Computed properties of Mg4Cd2P2I5Cl (I4/mmm)

This crystal was modelled from Mg2CdAsBr3 (P4/mmm; itself a randomly generated crystal) by replacing Br by Cl, then replacing As by P, then replacing 83.3% of the Cl by I in an ordered pattern.

The geometry is from PBE (VASP, 450 eV cutoff) under symmetry constraints. Values from the machine-learned potential PET-OMat-S follow a separate relaxation.

Computing times, on virtual CPUs of a shared server
Method | k-points | One run
PBE (VASP) | 6×6×6 | 3 min on 4 CPUs
PET-OMat-S | n/a | under 1 s on 1 CPU
One run is the wall time to compute the 14-atom cell from scratch, at fixed geometry with those k-points, plus any analysis of its bands, orbitals and charges, which differs between methods.

A machine-learned potential finds that this structure, once disturbed, distorts and gains at least 205 meV per atom. The formation energy's elemental references include the I2 molecule and orthorhombic P.

data_Mg4Cd2P2I5Cl
_symmetry_space_group_name_H-M 'I4/mmm'
_symmetry_Int_Tables_number 139
_cell_length_a 8.191
_cell_length_b 8.191
_cell_length_c 11.648
_cell_angle_alpha 90
_cell_angle_beta 90
_cell_angle_gamma 90
loop_
_atom_site_label
_atom_site_fract_x
_atom_site_fract_y
_atom_site_fract_z
Mg1 0.2591 0.2591 0
P1 0 0.5 0
I1 0 0 0
Cl1 0 0 0.5
I2 0.25 0.25 0.25
Cd1 0 0.5 0.25

Mg has 1 Cl at 2.79, 3 I at 2.91 to 3.00 and 2 P at 2.90 Å; Cd has 4 I at 2.90 and 2 P at 2.91 Å.

At 0 K, PET-OMat-S finds it unstable, with imaginary vibration at the zone centre (down to 83i cm⁻¹).

Property | Method and value
Formation energy (eV/atom) | PBE gives −0.648, PET-OMat-S gives −0.668
Volume per atom (Å³) | PBE gives 27.91, PET-OMat-S gives 27.88
Bulk modulus (GPa) | PET-OMat-S gives 42

It has no band gap in PBE.